Relaxed structures: R-3m Y2C(0001) on P63mc InN(0001)A

4 cells of Y2C(0001) on 4 of InN(0001)A, with [2-1-10] along [11-20]; the film is strained by −1.9% and −1.9% in the plane and +1.4% along its normal. The learned potential PET-MAD placed the film on the substrate, for up to three pairs of terminations. DFT then relaxed up to 6 Å on each side of the interface, with the rest of the substrate held and the rest of the film rigid, and the same atoms of each slab alone.

The interface (8 C, 32 In, 32 N and 16 Y atoms), relaxed in r2SCAN+rVV10:
88
Lattice="7.0808 0 0 -3.5404 6.1322 0 0 0 46.08" pbc="T T F"
N 3.545 2.076 6.801
N -1.799 5.09 6.805
N 1.802 5.083 6.808
In 1.969 0.907 7.421
In 5.117 0.903 7.419
In 3.544 4.084 7.384
In -0.001 4.304 7.42
N 1.759 1.03 9.577
N 5.324 1.029 9.575
N 0 4.071 9.577
N 3.54 4.085 9.605
In 0 2.042 10.274
In 3.541 2.064 10.257
In -1.789 5.098 10.256
In 1.789 5.098 10.255
N 0 2.044 12.424
N 3.54 2.044 12.424
N -1.77 5.11 12.424
N 1.77 5.11 12.424
In 1.77 1.022 13.118
In 5.311 1.022 13.118
In 0 4.088 13.118
In 3.54 4.088 13.118
N 1.77 1.022 15.285
N 5.311 1.022 15.285
N 0 4.088 15.285
N 3.54 4.088 15.285
In 0 2.044 15.979
In 3.54 2.044 15.979
In -1.77 5.11 15.979
In 1.77 5.11 15.979
N 0 2.044 18.147
N 3.54 2.044 18.147
N -1.77 5.11 18.147
N 1.77 5.11 18.147
In 1.77 1.022 18.841
In 5.311 1.022 18.841
In 0 4.088 18.841
In 3.54 4.088 18.841
N 1.77 1.022 21.008
N 5.311 1.022 21.008
N 0 4.088 21.008
N 3.54 4.088 21.008
In 0 2.044 21.702
In 3.54 2.044 21.702
In -1.77 5.11 21.702
In 1.77 5.11 21.702
N -0.002 2.045 23.889
N 3.539 2.054 23.86
N -1.78 5.106 23.86
N 1.777 5.106 23.86
In 1.789 1.011 24.551
In 5.288 1.011 24.551
In -0.002 4.112 24.551
In 3.539 4.089 24.584
N 1.806 1.001 26.711
N 5.269 1.001 26.711
N -0.003 4.134 26.711
N 3.537 4.089 26.744
In -0.003 2.045 27.192
In 3.537 2.048 27.543
In -1.776 5.11 27.543
In 1.77 5.11 27.542
N -0.004 2.046 29.343
Y 1.72 1.05 30.179
Y 5.352 1.05 30.179
Y -0.004 4.037 30.179
Y 3.536 4.09 30.268
C 1.804 3.09 31.73
C 5.268 3.089 31.73
C 3.535 6.089 31.73
C 3.534 0.002 31.782
Y -0.003 2.045 32.92
Y 3.536 2.038 32.952
Y -1.768 5.115 32.953
Y 1.759 5.116 32.952
Y -1.736 3.04 36.501
Y 1.805 3.04 36.501
Y -3.506 6.106 36.501
Y 0.035 6.106 36.501
C 0.031 2.015 37.893
C 3.571 2.015 37.893
C -1.74 5.081 37.893
C 1.801 5.081 37.893
Y 1.804 0.994 39.22
Y 5.344 0.994 39.22
Y 0.034 4.06 39.22
Y 3.574 4.06 39.22

The strained slab of R-3m Y2C(0001) alone (8 C and 16 Y atoms), relaxed in r2SCAN+rVV10:
24
Lattice="7.0808 0 0 -3.5404 6.1322 0 0 0 22.4" pbc="T T F"
Y 1.773 1.02 6.86
Y 5.314 1.02 6.86
Y 0.003 4.086 6.86
Y 3.543 4.086 6.86
C 3.539 0 8.117
C 7.079 0 8.117
C 1.769 3.066 8.117
C 5.309 3.066 8.117
Y -0.001 2.043 9.564
Y 3.539 2.043 9.564
Y -1.771 5.109 9.564
Y 1.769 5.109 9.564
Y 1.734 3.056 12.908
Y 5.274 3.056 12.908
Y -0.036 6.122 12.908
Y 3.504 6.122 12.908
C -0.04 2.03 14.299
C 3.5 2.03 14.299
C -1.81 5.096 14.299
C 1.73 5.096 14.299
Y 1.733 1.01 15.626
Y 5.273 1.01 15.626
Y -0.037 4.076 15.626
Y 3.503 4.076 15.626
